Relaxed surfaces of CuSn2As3 (Cc)

Miller indices refer to the conventional cell with roughly a = 7.3 Å, b = 12.7 Å, c = 7.3 Å, beta = 109.9°. A slab's termination, or an adsorbate's site, needn't be the most stable one. Unless it was free, the lattice is the bulk crystal's, which may come from another functional.

A (010) slab with O added as an adsorbate (As12Cu4OSn8), relaxed in RPBE with the first 16 atoms held:
25
Lattice="7.3855 0 0 -2.4936 6.9633 0 0 0 25.3123" pbc="T T F"
As -0.02 2.655 5.897
As 2.309 5.918 5.873
Sn 7.116 0.09 6.48
Cu 2.042 3.648 6.578
As 3.605 2.573 8.06
Sn 1.265 6.829 8.145
Sn -1.152 3.278 8.235
As -1.298 5.999 8.435
As 2.651 6.029 10.347
Sn 2.377 3.314 10.358
Cu -2.454 6.935 10.366
As -0.121 2.371 10.551
As -1.368 5.853 12.261
Cu -1.207 3.453 12.446
As 3.898 2.547 12.465
Sn 1.13 6.795 12.454
As -0.074 2.527 14.349
Sn 2.472 3.368 14.629
Sn -2.425 6.789 14.554
As 2.316 6.091 14.779
O -0.513 2.852 16.074
Cu 3.241 0.196 16.282
Sn 5.313 3.966 16.749
As 3.175 2.477 17.048
As -1.434 6.49 17.036

A (010) slab with O added as an adsorbate (As12Cu4OSn8), relaxed in RPBE with the first 16 atoms held:
25
Lattice="7.3855 0 0 -2.4936 6.9633 0 0 0 25.3123" pbc="T T F"
As -0.02 2.655 5.897
As 2.309 5.918 5.873
Sn 7.116 0.09 6.48
Cu 2.042 3.648 6.578
As 3.605 2.573 8.06
Sn 1.265 6.829 8.145
Sn -1.152 3.278 8.235
As -1.298 5.999 8.435
As 2.651 6.029 10.347
Sn 2.377 3.314 10.358
Cu -2.454 6.935 10.366
As -0.121 2.371 10.551
As -1.368 5.853 12.261
Cu -1.207 3.453 12.446
As 3.898 2.547 12.465
Sn 1.13 6.795 12.454
As -0.076 2.389 14.339
Sn 2.457 3.314 14.635
As 2.381 6.036 14.72
Sn -2.337 6.615 14.692
Sn 5.847 3.479 16.253
Cu 3.769 0.289 16.407
As 3.505 2.57 16.945
As -1.498 5.913 17.441
O 0.128 6.351 17.727

A (010) slab with O added as an adsorbate (As12Cu4OSn8), relaxed in RPBE with the first 16 atoms held:
25
Lattice="7.3855 0 0 -2.4936 6.9633 0 0 0 25.3123" pbc="T T F"
As -0.02 2.655 5.897
As 2.309 5.918 5.873
Sn 7.116 0.09 6.48
Cu 2.042 3.648 6.578
As 3.605 2.573 8.06
Sn 1.265 6.829 8.145
Sn -1.152 3.278 8.235
As -1.298 5.999 8.435
As 2.651 6.029 10.347
Sn 2.377 3.314 10.358
Cu -2.454 6.935 10.366
As -0.121 2.371 10.551
As -1.368 5.853 12.261
Cu -1.207 3.453 12.446
As 3.898 2.547 12.465
Sn 1.13 6.795 12.454
As -0.142 2.459 14.421
Sn -2.334 6.678 14.629
Sn 2.443 3.27 14.678
As 2.397 5.998 14.711
Cu 3.742 0.415 16.27
Sn 5.897 3.563 16.488
As 3.473 2.613 17.054
As -0.829 6.276 17.088
O -1.849 6.899 18.249

A (010) slab with CO added as an adsorbate (As12CCu4OSn8), relaxed in RPBE with the first 16 atoms held:
26
Lattice="7.3855 0 0 -2.4936 6.9633 0 0 0 25.3123" pbc="T T F"
As -0.02 2.655 5.897
As 2.309 5.918 5.873
Sn 7.116 0.09 6.48
Cu 2.042 3.648 6.578
As 3.605 2.573 8.06
Sn 1.265 6.829 8.145
Sn -1.152 3.278 8.235
As -1.298 5.999 8.435
As 2.651 6.029 10.347
Sn 2.377 3.314 10.358
Cu -2.454 6.935 10.366
As -0.121 2.371 10.551
As -1.368 5.853 12.261
Cu -1.207 3.453 12.446
As 3.898 2.547 12.465
Sn 1.13 6.795 12.454
As -0.06 2.516 14.397
Sn -2.411 6.752 14.573
Sn 2.506 3.354 14.657
As 2.343 6.061 14.754
Sn 5.844 3.576 16.347
Cu 1.094 6.911 16.73
As 3.543 2.418 16.916
As -1.252 6.134 16.894
C 1.92 6.322 18.318
O 2.299 6.051 19.369
